Relaxed surfaces of Bi5Ru2O12 (C2/m)

Miller indices refer to the conventional cell with roughly a = 12.7 Å, b = 6.0 Å, c = 7.4 Å, beta = 107.1°. A slab's termination, or an adsorbate's site, needn't be the most stable one. Unless it was free, the lattice is the bulk crystal's, which may come from another functional.

A (710) slab (40 Bi, 96 O and 16 Ru atoms), relaxed in r2SCAN:
152
Lattice="7.5619 0 0 -1.9579 21.6707 0 0 0 30.7276" pbc="T T F"
O 0.214 18.471 8.082
O 2.957 1.127 8.256
Bi 1.949 17.082 8.271
Bi 5.369 17.068 8.282
O 3.435 18.582 8.507
O -0.496 15.714 8.846
O 0.21 1.4 8.905
O 3.814 15.914 9.123
O -1.21 20.49 9.138
Ru 1.707 0.434 9.204
Bi 3.456 20.568 9.466
O -0.547 12.78 9.73
O 1.309 20.577 9.717
Ru -0.02 19.126 9.808
Bi 1.859 11.295 9.937
Bi 5.331 11.338 9.928
O 3.737 12.742 10.028
O -1.515 17.69 10.208
O 1.217 17.418 10.271
O 5.578 3.723 10.35
O 0.07 10.02 10.57
Ru -0.263 16.069 10.667
O 3.402 10.166 10.841
O 1.8 0.989 10.933
O 1.085 14.711 10.949
O 5.51 1.084 10.976
Bi 7.261 2.462 10.965
Bi 3.86 2.578 11.058
Bi 3.614 14.763 11.1
O 5.849 14.867 11.294
O 3.846 19.844 11.411
Bi 5.536 5.68 11.525
O 0.168 7.156 11.455
Ru -0.3 13.449 11.475
Bi 1.896 5.816 11.621
O -0.359 19.599 11.746
O 3.432 7.198 11.803
O 1.138 12.033 11.833
O 5.994 11.813 11.946
O -0.299 4.415 12.281
O 3.889 4.477 12.354
Ru -0.112 10.417 12.392
O 3.343 16.693 12.53
O -0.061 16.826 12.514
Bi 5.414 18.501 12.496
Bi 1.735 18.181 12.577
O 6.108 9.047 12.737
Bi 3.585 9.121 12.8
O 7.247 1.46 13.029
O 1.349 9.2 12.987
Bi 5.477 0.065 13.08
O 3.891 1.699 13.079
Ru -0.056 7.793 13.233
Bi -0.143 21.489 13.153
O -0.157 13.903 13.362
O 3.666 13.948 13.415
O 1.255 6.204 13.664
O 6.135 6.343 13.65
O 5.576 20.325 13.811
O 1.479 20.367 14.091
Ru -0.145 4.788 14.203
O -0.232 11.112 14.229
Bi 1.835 12.658 14.268
O 3.686 11.168 14.383
Bi 5.422 12.616 14.361
O 1.226 3.461 14.519
O 5.991 3.46 14.62
Bi 3.741 3.498 14.652
Bi -0.137 15.843 14.67
Bi 3.505 15.827 14.653
O 1.593 17.445 14.672
O 5.567 17.394 14.699
Ru -0.16 2.109 14.927
O -0.107 8.233 15.133
O 3.622 8.281 15.239
O 1.185 0.652 15.306
O 6.151 0.529 15.415
O 1.757 14.572 15.482
O 5.487 14.62 15.588
Ru 5.538 20.744 15.794
O 3.787 5.407 16.049
O -0.188 5.459 16.023
Bi 1.874 7.026 16.068
Bi 5.516 7.009 16.051
O -0.612 19.393 16.101
Bi 1.638 19.355 16.069
O 4.153 19.391 16.203
O 1.694 11.684 16.338
Bi -0.042 10.237 16.361
Bi 3.544 10.194 16.453
O 5.612 11.74 16.492
Ru 5.524 18.065 16.518
O 3.901 2.486 16.63
O -0.198 2.527 16.91
O -0.755 16.509 17.071
O 4.125 16.648 17.057
O 1.714 8.905 17.307
O 5.536 8.949 17.36
Ru 5.436 15.059 17.488
Bi 1.86 1.116 17.641
Bi 5.522 1.363 17.569
O 1.489 21.154 17.643
O 4.03 13.652 17.734
O -1.868 21.393 17.692
Bi 1.795 13.731 17.922
O -0.728 13.805 17.984
Bi 3.645 4.671 18.145
Bi -0.034 4.351 18.226
O 5.441 6.026 18.207
O 2.036 6.159 18.192
Ru 5.491 12.435 18.329
O 1.491 18.375 18.368
O 5.678 18.438 18.44
O -0.614 11.039 18.776
O 4.242 10.819 18.889
O 1.947 15.654 18.918
O 5.738 3.253 18.976
Bi 3.483 17.037 19.101
Ru 5.679 9.403 19.246
Bi -0.156 17.173 19.196
O 1.533 3.008 19.31
O 5.212 15.696 19.266
O -0.469 7.985 19.427
Bi 1.766 8.089 19.622
O 1.827 0.097 19.745
Bi 1.519 20.274 19.663
O 5.538 0.193 19.789
O 4.294 8.142 19.772
Bi 5.68 20.39 19.756
O 1.978 12.686 19.881
Ru 5.643 6.783 20.055
O 5.309 12.832 20.151
O -0.198 19.129 20.371
O 6.895 5.162 20.513
O 4.162 5.434 20.45
O 1.643 10.11 20.694
Bi 0.049 11.514 20.794
Bi 3.521 11.557 20.784
Ru 5.4 3.726 20.913
O 4.07 2.275 21.004
O 5.926 10.073 20.992
Bi 1.923 2.284 21.255
Ru 5.63 0.747 21.518
O 6.589 2.362 21.584
O 1.566 6.939 21.598
O 5.169 21.452 21.817
O 5.876 7.139 21.875
O 1.944 4.27 22.215
Bi 0.01 5.784 22.44
O 4.38 0.055 22.466
Bi 3.43 5.77 22.45
O 5.166 4.381 22.64

A (31-2) slab (20 Bi, 48 O and 8 Ru atoms), relaxed in r2SCAN:
76
Lattice="8.7972 0 0 -0.0294 10.9752 0 0 0 26.2424" pbc="T T F"
Bi 5.78 4.794 7.342
O 6.409 6.833 7.538
O 3.97 5.959 7.691
O 0.4 6.613 7.809
Bi 4.668 8.151 7.877
Ru 7.894 7.746 8.534
O 6.628 9.152 8.502
O 7.386 4.564 8.796
Bi 3.898 1.244 9.048
O 4.856 3.712 8.987
O 3.38 10.178 9.067
O 1.37 4.207 9.301
O 0.329 9.076 9.296
Ru 0.051 5.677 9.521
Bi 3.411 5.414 9.786
O 4.234 7.595 9.851
Bi 7.86 10.826 9.992
O 8.412 2.151 10.221
O 7.487 6.968 10.208
O 5.517 1.246 10.393
O 1.473 6.655 10.4
Bi 2.19 8.967 10.497
O 2.515 1.777 10.585
Bi 6.542 3.431 10.603
Ru 1.076 3.147 10.955
O 8.573 4.62 11.237
O 0.801 10.661 11.402
O 5.171 5.407 11.741
O 6.922 10.045 11.742
Bi 5.845 7.487 11.82
O 2.35 4.326 11.95
O 3.369 10.301 12.218
Ru 2.094 0.865 12.356
O 0.713 2.232 12.704
Bi 5.464 0.616 12.763
Bi 0.965 5.991 12.863
O 6.338 2.702 12.984
O 1.644 8.293 12.989
O 3.454 1.862 13.255
O 7.557 7.454 13.259
Bi 4.133 4.165 13.382
O 4.385 7.924 13.539
Bi 8.432 9.54 13.481
Ru 3.005 9.291 13.887
O 1.7 10.83 14.025
O 2.748 5.83 14.293
Bi 8.052 2.669 14.424
O 6.973 0.111 14.501
O 8.726 4.749 14.502
O 4.268 10.469 14.841
O 5.321 5.535 15.007
Ru 4.022 7.008 15.288
Bi 7.353 6.725 15.642
Bi 2.909 1.189 15.747
O 2.584 8.379 15.658
O 3.624 3.5 15.843
O 8.378 8.91 15.85
O 6.407 3.186 16.034
O 5.483 8.004 16.023
Bi 6.006 10.305 16.252
O 0.863 2.562 16.392
Bi 1.686 4.742 16.459
Ru 5.047 4.478 16.723
O 4.768 1.079 16.948
O 3.729 5.948 16.942
Bi 1.2 8.912 17.196
O 1.687 10.954 17.177
O 0.241 6.444 17.257
O 6.509 5.59 17.447
O 7.266 1.004 17.74
Ru 6.001 2.41 17.71
Bi 0.43 2.004 18.365
O 4.698 3.542 18.435
O 1.127 4.197 18.553
O 7.486 3.322 18.705
Bi 8.114 5.361 18.903

A (31-2) slab (30 Bi, 72 O and 12 Ru atoms), relaxed in r2SCAN:
114
Lattice="8.7972 0 0 -0.0294 10.9752 0 0 0 31.9117" pbc="T T F"
Bi 5.779 4.787 7.326
O 6.428 6.821 7.514
O 3.989 5.954 7.699
O 0.405 6.571 7.78
Bi 4.691 8.129 7.888
Ru 7.923 7.732 8.502
O 6.657 9.142 8.469
O 7.364 4.556 8.804
Bi 3.857 1.23 9.03
O 4.855 3.677 8.963
O 3.364 10.151 9.045
O 1.355 4.173 9.296
O 0.347 9.079 9.273
Ru 0.068 5.662 9.51
Bi 3.411 5.379 9.802
O 4.319 7.575 9.887
Bi 7.82 10.782 9.992
O 8.392 2.114 10.231
O 7.533 6.987 10.197
O 5.501 1.208 10.33
O 1.507 6.649 10.329
Bi 6.539 3.404 10.546
Bi 2.195 8.968 10.48
O 2.485 1.741 10.59
Ru 1.064 3.131 10.969
O 8.569 4.617 11.229
O 0.793 10.646 11.411
O 5.164 5.355 11.652
O 6.877 9.913 11.716
Bi 5.882 7.434 11.76
O 2.375 4.266 11.884
O 3.357 10.316 12.189
Ru 2.06 0.862 12.361
Bi 5.42 0.587 12.742
O 0.679 2.213 12.726
Bi 0.93 6.039 12.881
O 1.617 8.298 13.049
O 6.17 2.796 13.074
O 3.46 1.854 13.245
Bi 4.179 4.111 13.337
O 7.677 7.345 13.254
O 4.394 7.899 13.497
Bi 8.471 9.534 13.456
Ru 3.046 9.303 13.89
O 1.715 10.821 14.062
O 2.708 5.846 14.346
O 7.13 0.439 14.423
Bi 7.863 2.587 14.479
O 0.005 4.989 14.64
O 4.446 10.449 14.651
O 5.342 5.524 14.983
Ru 4.003 7.019 15.223
Bi 7.417 6.73 15.581
O 2.66 8.43 15.645
O 8.028 8.966 15.659
Bi 2.91 1.296 15.752
O 3.673 3.481 15.768
O 5.398 8.008 16.144
Bi 6.161 10.193 16.16
O 1.043 2.524 16.253
O 6.412 3.059 16.267
Bi 1.655 4.759 16.331
Ru 5.069 4.47 16.689
O 3.73 5.965 16.929
O 4.626 1.04 17.26
O 0.269 6.502 17.272
Bi 1.208 8.902 17.433
O 1.97 0.076 17.489
O 6.364 5.643 17.565
O 7.357 0.668 17.85
Ru 6.025 2.187 18.021
O 4.677 3.59 18.415
Bi 0.601 1.956 18.456
Bi 4.892 7.378 18.575
O 1.396 4.143 18.658
O 5.611 9.635 18.666
O 2.902 8.693 18.837
O 7.454 3.191 18.863
Bi 8.14 5.451 19.031
O 8.393 9.277 19.185
Bi 3.651 10.902 19.17
Ru 7.011 10.628 19.551
O 5.714 1.173 19.723
O 6.699 7.222 20.025
O 2.194 1.576 20.196
Bi 3.19 4.055 20.151
O 3.908 6.134 20.26
O 8.278 0.843 20.501
O 0.503 6.872 20.683
Ru 8.008 8.358 20.943
O 6.586 9.747 21.321
Bi 6.876 2.521 21.432
Bi 2.532 8.085 21.366
O 7.565 4.84 21.583
O 3.571 10.281 21.582
O 1.538 4.502 21.715
O 0.68 9.375 21.681
Bi 1.251 0.707 21.92
O 4.754 3.914 22.026
Bi 5.66 6.11 22.111
Ru 0.206 5.827 22.402
O 8.724 2.41 22.639
O 7.716 7.316 22.615
O 5.707 1.338 22.867
O 4.216 7.813 22.949
Bi 5.215 10.259 22.882
O 1.707 6.933 23.108
O 2.415 2.347 23.442
Ru 1.148 3.758 23.41
Bi 4.38 3.359 24.024
O 8.667 4.918 24.132
O 5.082 5.535 24.213
O 2.643 4.668 24.398
Bi 3.292 6.703 24.586

A (221) slab (50 Bi, 120 O and 20 Ru atoms, net moment 2 μB), relaxed in r2SCAN:
190
Lattice="14.1142 0 0 -5.3785 16.1598 0 0 0 27.2576" pbc="T T F"
O 2.538 3.953 7.335
O 8.013 3.133 7.544
O 1.607 11.103 7.513
O -0.048 3.287 7.712
O 7.868 11.184 7.935
O 9.935 9.29 8.122
Bi 12.059 3.993 8.235
Bi 4.61 4.058 8.153
O 1.752 1.229 8.266
Bi 7.394 13.578 8.448
Ru 1.574 2.988 8.538
O 11.708 6.026 8.513
Bi 0.28 13.583 8.469
O 4.143 5.989 8.704
Bi 9.281 7.341 8.667
O 2.975 8.9 8.734
O 5.295 14.284 8.724
O -1.766 14.283 8.765
Ru 9.418 10.931 8.878
Bi 2.024 7.011 8.968
Ru 2.46 10.743 8.953
Ru 8.479 3.374 9.14
Bi 3.662 0.331 9.3
O 4.203 11.123 9.348
O 0.819 15.426 9.252
Bi 10.915 0.241 9.409
O 7.338 7.899 9.353
O 7.627 15.56 9.378
O 3.463 2.853 9.512
O 10.268 2.933 9.46
O -0.108 7.797 9.465
Bi 6.458 9.818 9.549
Bi -0.795 9.892 9.557
O 1.322 4.568 9.715
O 2.035 12.678 9.712
O -2.91 10.992 9.85
O 9.114 12.888 9.763
O 8.57 5.086 9.899
O 5.737 4.401 10.148
O -0.489 12.4 10.186
O 0.629 2.318 10.327
O -1.372 4.232 10.261
O 6.6 12.578 10.255
O 7.797 2.24 10.505
Bi -1.73 6.649 10.479
O 10.282 7.617 10.507
O 1.312 10.388 10.465
O 8.413 10.559 10.535
Bi -2.624 13.165 10.54
Bi 4.471 13.222 10.474
Bi 5.215 6.56 10.607
O -3.057 15.866 10.82
O 2.889 7.063 10.934
O 4.165 15.597 10.876
Bi 6.911 0.03 11.13
Bi -0.036 0.292 11.078
Ru 0.352 4.01 11.239
Ru 7.44 4.118 11.2
O 4.84 0.829 11.326
O 11.877 0.952 11.28
Ru 1.145 12.221 11.393
O 5.699 9.137 11.466
O -1.378 9.258 11.468
Ru 8.188 12.371 11.485
Bi 4.17 3.118 11.835
Bi 10.424 9.692 11.81
Bi 3.386 9.588 11.948
Bi 11.2 3.151 11.969
O 1.156 14.132 11.956
O 7.052 5.867 12.089
O 8.167 14.195 12.097
O -0.01 5.776 12.159
O 2.936 11.814 12.242
O 1.973 3.867 12.287
O 9.05 3.917 12.347
O 9.957 11.926 12.314
O 4.427 5.463 12.548
O -1.578 13.549 12.585
O 5.32 13.474 12.695
O 6.361 3.497 12.756
O 11.444 5.345 12.774
O -0.744 3.466 12.939
O 0.212 11.445 12.909
O 7.249 11.439 12.947
Bi 2.288 6.196 12.965
Bi 4.953 15.947 13.039
Bi -2.117 16.005 12.974
Bi 9.354 6.184 13.071
O 1.863 8.625 13.315
O 8.166 0.369 13.446
O 8.933 8.645 13.385
O 1.068 0.455 13.528
Ru 0.154 13.343 13.463
Ru 7.198 13.295 13.528
Bi -0.414 9.301 13.629
Bi 6.643 9.301 13.629
O 3.483 1.987 13.73
Ru 6.088 5.307 13.73
O 10.5 2.073 13.811
Ru -0.982 5.259 13.795
O -2.69 9.977 13.943
O 4.354 9.956 13.872
Bi 8.334 2.655 14.219
Bi 3.933 12.418 14.186
Bi 1.289 2.597 14.284
O -1.04 7.157 14.349
O 6.038 7.163 14.311
Bi -3.115 12.406 14.293
O -0.084 15.136 14.319
O 1.842 13.257 14.484
O 6.926 15.105 14.502
O 7.967 5.128 14.563
O 0.751 5.052 14.672
O 8.859 13.138 14.71
O 3.33 6.676 14.944
O 4.236 14.685 14.911
O 10.351 6.788 15.016
O -2.8 14.734 14.971
O -0.818 12.826 15.099
O 5.12 4.407 15.161
O 6.235 12.735 15.169
O 12.13 4.47 15.301
Bi 9.9 9.014 15.309
Bi 2.086 15.451 15.288
Bi 2.863 8.91 15.448
Bi -4.997 15.484 15.422
Ru 5.098 6.231 15.773
O 0.551 9.344 15.789
O 7.588 9.465 15.792
O -0.289 1.613 15.931
Ru -1.973 6.381 15.865
O 6.788 1.49 15.978
Ru -1.179 14.592 16.018
Bi 11.754 2.412 16.128
Ru 5.846 14.484 16.057
Bi 4.587 2.15 16.18
O -3.716 11.539 16.323
O 2.23 2.736 16.437
O 9.122 3.005 16.381
Bi 1.797 5.437 16.717
O 4.874 8.043 16.722
Bi 8.071 12.042 16.651
O 10.868 0.202 16.753
Bi 8.815 5.38 16.783
O -2.139 8.214 16.792
O 3.005 10.985 16.75
Bi 0.903 11.952 16.778
O 3.922 0.124 16.931
O 6.687 6.024 17.002
O 0.545 14.37 16.996
O -0.339 6.202 17.072
O 7.549 14.2 17.109
O 2.082 7.61 17.408
O 4.717 13.516 17.359
O 4.173 5.714 17.495
O 11.251 5.924 17.546
O -2.149 14.034 17.543
Bi -0.033 8.71 17.701
Bi 6.829 8.784 17.709
O -4.291 15.748 17.746
Bi 7.75 2.201 17.849
O -0.72 10.805 17.793
O 3.018 15.669 17.798
O 5.66 3.042 17.88
O 9.083 7.479 17.91
O 5.948 10.703 17.905
Bi 0.889 2.111 17.958
O 12.467 3.176 18.006
Ru 4.808 15.228 18.118
Ru 10.826 7.859 18.304
Bi -2.851 11.591 18.289
Ru 3.869 7.671 18.379
O 0.938 4.319 18.493
O 7.991 4.318 18.533
O 10.312 9.701 18.524
Bi 4.006 11.261 18.59
O 9.144 12.613 18.553
O 1.578 12.575 18.744
Ru -2.402 15.614 18.719
Bi -1.108 5.019 18.789
Bi 5.893 5.023 18.81
O 2.799 1.213 18.992
Bi 1.228 14.609 19.023
O 3.352 9.312 19.136
Bi 8.677 14.544 19.104
O 5.418 7.418 19.323
O -0.78 15.314 19.546
O -2.434 7.499 19.745
O 5.273 15.469 19.714
O -3.365 14.649 19.923

A (311) slab (40 Bi, 96 O and 16 Ru atoms), relaxed in r2SCAN:
152
Lattice="10.9752 0 0 4.0162 17.9255 0 0 0 25.0966" pbc="T T F"
O 5.979 7.693 6.502
O 13.475 16.656 6.502
Bi 3.17 6.868 7.304
Bi 10.666 15.831 7.304
O 2.26 8.863 7.668
O 9.755 17.826 7.668
O 10.936 1.01 7.911
O 8.304 1.112 7.931
Ru 6.133 8.733 7.866
O 7.457 9.972 7.911
O 4.824 10.075 7.931
Ru 13.629 17.696 7.865
O 4.083 4.869 8.059
O 11.579 13.832 8.059
Bi 10.288 6.07 8.249
Bi 6.809 15.033 8.248
O 10.954 4.109 8.39
O 7.475 13.072 8.39
Bi 6.134 4.386 8.533
O 1.65 6.022 8.518
Bi 13.63 13.349 8.533
O 9.146 14.985 8.518
Bi 2.273 3.709 8.629
Bi 9.768 12.672 8.629
O 4.311 7.763 8.862
O 11.807 16.726 8.862
Ru 6.753 0.588 9.044
O 3.165 1.428 9.041
Ru 3.273 9.551 9.044
O 10.661 10.391 9.041
O 8.548 4.896 9.131
O 5.069 13.858 9.131
O 6.998 7.849 9.224
O 14.494 16.812 9.224
O 5.841 2.391 9.292
O 13.336 11.353 9.292
Bi 9.636 2.803 9.474
Bi 6.157 11.766 9.474
Bi 1.366 0.236 10.042
Bi 8.862 9.199 10.042
O 10.115 6.883 10.194
O 6.635 15.845 10.194
O 0.646 2.33 10.385
O 8.142 11.293 10.385
O 5.331 0.191 10.469
Ru 4.266 1.838 10.468
O 6.01 5.115 10.48
O 12.827 9.154 10.469
Ru 11.762 10.801 10.468
O 13.506 14.077 10.479
O 8.04 0.905 10.6
O 4.56 9.868 10.601
O 3.114 3.627 10.691
O 10.61 12.59 10.691
Bi 5.371 7.943 11.087
Bi 12.867 16.906 11.087
Bi 8.338 5.714 11.225
Bi 12.416 7.046 11.183
Bi 4.858 14.677 11.225
Bi 8.936 16.009 11.183
O 9.339 3.678 11.553
O 5.86 12.641 11.553
O 2.727 1.256 11.709
O 10.223 10.219 11.709
O 11.933 4.773 11.895
O 3.536 6.963 11.913
O 7.848 8.301 11.874
O 8.454 13.736 11.895
O 11.032 15.926 11.913
O 4.368 17.264 11.874
Ru 1.653 2.961 12.003
Ru 9.149 11.924 12.003
O 5.329 2.457 12.085
O 12.825 11.42 12.085
Bi 4.798 4.619 12.326
Bi 12.294 13.582 12.326
Bi 7.523 2.282 12.77
Bi 4.044 11.245 12.771
O 6.993 4.444 13.012
O 3.513 13.407 13.012
Ru 10.669 3.94 13.093
Ru 7.189 12.903 13.093
O 11.364 2.128 13.201
O 11.97 7.563 13.223
O 5.306 8.901 13.183
O 7.884 11.091 13.201
O 8.49 16.526 13.223
O 12.802 17.864 13.183
O 9.594 5.645 13.387
O 6.115 14.608 13.387
O 2.983 3.223 13.544
O 10.478 12.186 13.544
Bi 3.984 1.187 13.872
Bi 7.402 8.817 13.914
Bi 11.48 10.15 13.872
Bi 14.897 17.78 13.914
Bi 3.471 7.921 14.009
Bi 10.967 16.883 14.009
O 9.208 3.274 14.405
O 5.728 12.237 14.405
O 4.282 5.996 14.496
O 11.778 14.959 14.496
O 6.312 1.787 14.617
Ru 8.056 5.063 14.628
O 6.991 6.71 14.627
O 2.832 10.749 14.617
Ru 4.576 14.026 14.628
O 3.511 15.673 14.627
O 11.675 4.571 14.711
O 8.196 13.534 14.711
O 2.207 0.018 14.903
O 9.703 8.981 14.903
Bi 10.955 6.665 15.054
Bi 7.476 15.628 15.054
Bi 2.686 4.098 15.623
Bi 10.181 13.061 15.623
O 6.481 4.511 15.804
O 13.977 13.474 15.804
O 1.844 8.015 15.873
O 9.34 16.978 15.873
O 3.774 2.006 15.966
O 11.269 10.969 15.966
O 9.156 5.473 16.055
Ru 5.569 6.313 16.052
O 5.677 14.436 16.055
Ru 13.065 15.276 16.052
O 4.531 8.101 16.234
O 12.027 17.064 16.234
Bi 10.049 3.192 16.468
Bi 6.57 12.154 16.468
O 10.672 0.879 16.579
Bi 6.188 2.515 16.563
O 7.192 9.842 16.579
Bi 2.708 11.478 16.563
O 1.368 2.792 16.706
O 8.863 11.755 16.706
Bi 2.034 0.831 16.848
Bi 9.529 9.794 16.848
O 8.239 2.033 17.038
O 4.759 10.995 17.038
O 4.018 5.789 17.166
O 1.385 5.892 17.185
Ru 2.709 7.131 17.231
O 11.514 14.752 17.166
O 8.881 14.855 17.185
Ru 10.205 16.094 17.231
O 6.583 7.001 17.428
O 14.078 15.964 17.428
Bi 9.152 0.033 17.793
Bi 5.672 8.996 17.792
O 2.863 8.171 18.595
O 10.359 17.134 18.595

A (311) slab (40 Bi, 96 O and 16 Ru atoms), relaxed in r2SCAN:
152
Lattice="10.9752 0 0 4.0162 17.9255 0 0 0 25.0966" pbc="T T F"
O 10.365 0.819 6.062
O 6.885 9.781 6.063
O 5.619 7.313 6.993
O 13.115 16.276 6.993
Ru 9.478 0.055 7.293
Ru 5.998 9.017 7.293
Bi 3.179 6.846 7.386
Bi 10.675 15.809 7.386
O 2.103 8.882 7.673
O 9.598 17.845 7.673
O 8.058 1.16 7.793
O 4.578 10.122 7.793
O 4.037 4.886 8.083
O 11.533 13.849 8.083
Bi 10.292 5.911 8.26
Bi 6.812 14.874 8.26
O 10.892 3.914 8.392
O 7.413 12.877 8.393
Bi 6.111 4.458 8.503
O 1.562 5.886 8.501
Bi 13.607 13.421 8.503
O 9.058 14.849 8.501
Bi 2.23 3.67 8.57
Bi 9.726 12.633 8.57
O 10.308 0.199 8.939
O 6.829 9.161 8.939
Ru 6.578 0.619 9.016
Ru 3.099 9.582 9.016
O 3.082 1.418 9.074
O 10.577 10.38 9.074
O 5.728 2.48 9.237
O 8.521 4.788 9.194
O 3.841 7.713 9.191
O 13.224 11.442 9.237
O 5.042 13.75 9.194
O 11.337 16.676 9.191
Bi 9.553 2.676 9.585
Bi 6.073 11.638 9.585
Bi 1.402 0.181 10.233
O 10.193 6.732 10.218
Bi 8.898 9.143 10.233
O 6.713 15.695 10.218
O 5.227 0.225 10.433
O 0.601 2.232 10.438
O 6.016 5.277 10.431
O 12.722 9.187 10.433
O 8.097 11.195 10.438
O 13.512 14.24 10.431
Ru 4.21 1.895 10.459
Ru 11.705 10.858 10.459
O 3.037 3.651 10.638
O 10.533 12.614 10.638
O 7.818 1.012 10.653
O 4.339 9.975 10.653
Bi 5.26 8.044 10.954
Bi 12.756 17.007 10.954
Bi 12.489 7.025 11.112
Bi 9.009 15.988 11.112
Bi 8.362 5.659 11.259
Bi 4.883 14.622 11.259
O 9.32 3.587 11.611
O 5.841 12.549 11.612
O 2.71 1.277 11.739
O 10.205 10.24 11.739
O 11.876 4.775 11.851
O 8.396 13.738 11.851
Ru 1.634 2.989 11.985
O 3.635 6.989 11.985
O 7.886 8.259 11.985
Ru 9.13 11.951 11.985
O 11.13 15.952 11.985
O 4.406 17.222 11.985
O 5.311 2.468 12.079
O 12.806 11.431 12.079
Bi 4.843 4.695 12.334
Bi 12.338 13.658 12.334
Bi 7.479 2.206 12.763
Bi 4 11.169 12.763
O 7.011 4.433 13.018
O 3.532 13.396 13.018
Ru 10.688 3.913 13.111
O 11.932 7.605 13.112
O 5.208 8.875 13.112
Ru 7.208 12.875 13.111
O 8.452 16.568 13.111
O 12.703 17.838 13.111
O 11.421 2.126 13.245
O 7.942 11.089 13.245
O 9.612 5.624 13.357
O 6.133 14.587 13.357
O 3.002 3.315 13.485
O 10.497 12.277 13.485
Bi 3.96 1.242 13.837
Bi 11.455 10.205 13.837
Bi 7.329 8.839 13.985
Bi 14.825 17.802 13.984
Bi 3.582 7.82 14.143
Bi 11.078 16.783 14.142
O 4.503 5.889 14.443
O 11.999 14.852 14.443
O 9.284 3.25 14.459
O 5.805 12.213 14.459
Ru 8.112 5.006 14.637
Ru 4.633 13.969 14.637
O 6.306 1.624 14.665
O 11.721 4.669 14.659
O 7.095 6.677 14.663
O 2.826 10.587 14.665
O 8.241 13.632 14.659
O 3.616 15.64 14.663
O 2.129 0.169 14.879
Bi 10.92 6.721 14.863
O 9.625 9.132 14.879
Bi 7.44 15.683 14.863
Bi 2.769 4.226 15.511
Bi 10.265 13.188 15.511
O 3.801 2.114 15.902
O 6.594 4.422 15.859
O 5.001 8.151 15.906
O 11.296 11.077 15.902
O 3.114 13.384 15.859
O 12.497 17.113 15.906
O 9.24 5.484 16.022
O 5.761 14.447 16.022
Ru 5.743 6.282 16.081
Ru 13.239 15.245 16.081
O 2.014 6.703 16.157
O 9.509 15.666 16.157
Bi 10.091 3.231 16.526
Bi 6.612 12.194 16.527
O 10.76 1.015 16.596
Bi 6.211 2.443 16.593
O 7.28 9.978 16.596
Bi 2.731 11.406 16.593
O 1.43 2.987 16.704
O 8.925 11.95 16.704
Bi 2.03 0.99 16.836
Bi 9.526 9.953 16.836
O 8.285 2.016 17.013
O 4.805 10.978 17.013
O 4.264 5.742 17.304
O 11.76 14.705 17.304
O 6.74 6.981 17.424
O 14.235 15.944 17.424
Bi 9.143 0.055 17.71
Bi 5.663 9.018 17.71
Ru 2.844 6.846 17.804
Ru 10.34 15.809 17.803
O 3.223 8.551 18.103
O 10.719 17.514 18.103
O 1.957 6.083 19.034
O 9.453 15.046 19.034

A (11-1) slab (30 Bi, 72 O and 12 Ru atoms), relaxed in r2SCAN:
114
Lattice="8.7972 0 0 3.9447 13.5517 0 0 0 26.9876" pbc="T T F"
Bi 5.128 0.737 7.388
O 3.547 2.901 7.419
Bi 7.1 7.512 7.388
O 5.519 9.676 7.419
O 3.628 5.646 7.566
O 5.6 12.422 7.566
O 8.928 6.522 7.729
O 10.9 13.298 7.729
Ru 4.732 4.268 7.842
Ru 6.704 11.044 7.842
O 6.23 2.71 8.039
O 6.309 5.495 8.011
O 8.202 9.486 8.039
O 8.282 12.271 8.011
Bi 8.27 4.031 8.164
Bi 10.242 10.807 8.164
O 9.343 2.054 8.451
O 11.315 8.83 8.451
Bi 8.717 0.001 8.942
Bi 10.689 6.776 8.942
O 4.646 1.107 9.482
Bi 2.399 2.59 9.517
O 6.619 7.883 9.482
Bi 4.371 9.366 9.517
O 4.62 3.951 9.71
O 9.883 4.505 9.668
O 6.592 10.727 9.71
O 11.856 11.281 9.669
Ru 5.977 2.496 10.05
Ru 7.949 9.272 10.05
O 7.353 3.888 10.184
O 9.325 10.664 10.184
O 7.304 1.073 10.366
O 9.276 7.849 10.366
O 2.018 0.576 10.517
O 3.991 7.351 10.517
Bi 5.78 6.026 10.588
Bi 7.753 12.802 10.588
Bi 9.036 4.318 11.817
Bi 11.009 11.094 11.817
O 5.515 2.476 12.012
O 2.141 3.117 11.987
O 7.463 6.452 12.011
O 7.488 9.252 12.012
O 4.113 9.893 11.987
O 9.435 13.228 12.011
Ru 6.855 1.046 12.294
Ru 8.827 7.822 12.294
O 8.266 2.34 12.677
O 4.778 5.687 12.711
O 10.159 6.351 12.711
O 10.238 9.115 12.677
O 6.75 12.463 12.711
O 12.131 13.127 12.711
Bi 1.481 0.96 12.756
Bi 3.454 7.736 12.756
Bi 3.974 3.583 13.494
Bi 5.946 10.359 13.494
Bi 6.467 6.206 14.232
Bi 8.439 12.982 14.232
O 6.586 0.815 14.276
O 3.17 1.479 14.277
O 8.479 4.827 14.31
O 8.559 7.591 14.276
O 5.143 8.255 14.277
O 10.452 11.603 14.31
Ru 9.89 6.12 14.693
Ru 11.863 12.896 14.693
O 0.486 0.714 14.977
O 5.807 4.049 15.001
O 2.433 4.69 14.976
O 2.458 7.49 14.977
O 7.78 10.825 15
O 4.405 11.466 14.976
Bi 7.709 2.848 15.171
Bi 9.681 9.624 15.171
Bi 2.168 1.14 16.4
Bi 4.14 7.916 16.4
O 5.93 6.591 16.471
O 7.902 13.367 16.471
O 9.441 6.093 16.622
O 11.414 12.869 16.622
O 9.393 3.278 16.804
O 11.365 10.054 16.804
Ru 1.971 4.67 16.938
Ru 3.944 11.446 16.938
O 6.862 2.661 17.319
O 3.328 3.215 17.278
O 8.834 9.437 17.319
O 5.301 9.991 17.278
Bi 5.549 4.576 17.47
O 3.302 6.059 17.506
Bi 7.522 11.352 17.47
O 5.274 12.835 17.506
Bi 6.056 0.39 18.046
Bi 8.029 7.166 18.046
O 7.403 5.112 18.537
O 9.375 11.888 18.537
Bi 8.476 3.135 18.823
Bi 10.448 9.911 18.823
O 1.718 4.456 18.949
O 3.691 11.232 18.949
O 1.639 1.671 18.977
O 3.611 8.447 18.977
Ru 3.216 2.898 19.145
Ru 5.189 9.674 19.145
O 7.817 0.644 19.259
O 9.79 7.42 19.259
O 4.32 1.52 19.422
O 6.293 8.296 19.422
O 4.401 4.266 19.569
Bi 2.82 6.43 19.6
O 6.374 11.041 19.569
Bi 4.793 13.205 19.6
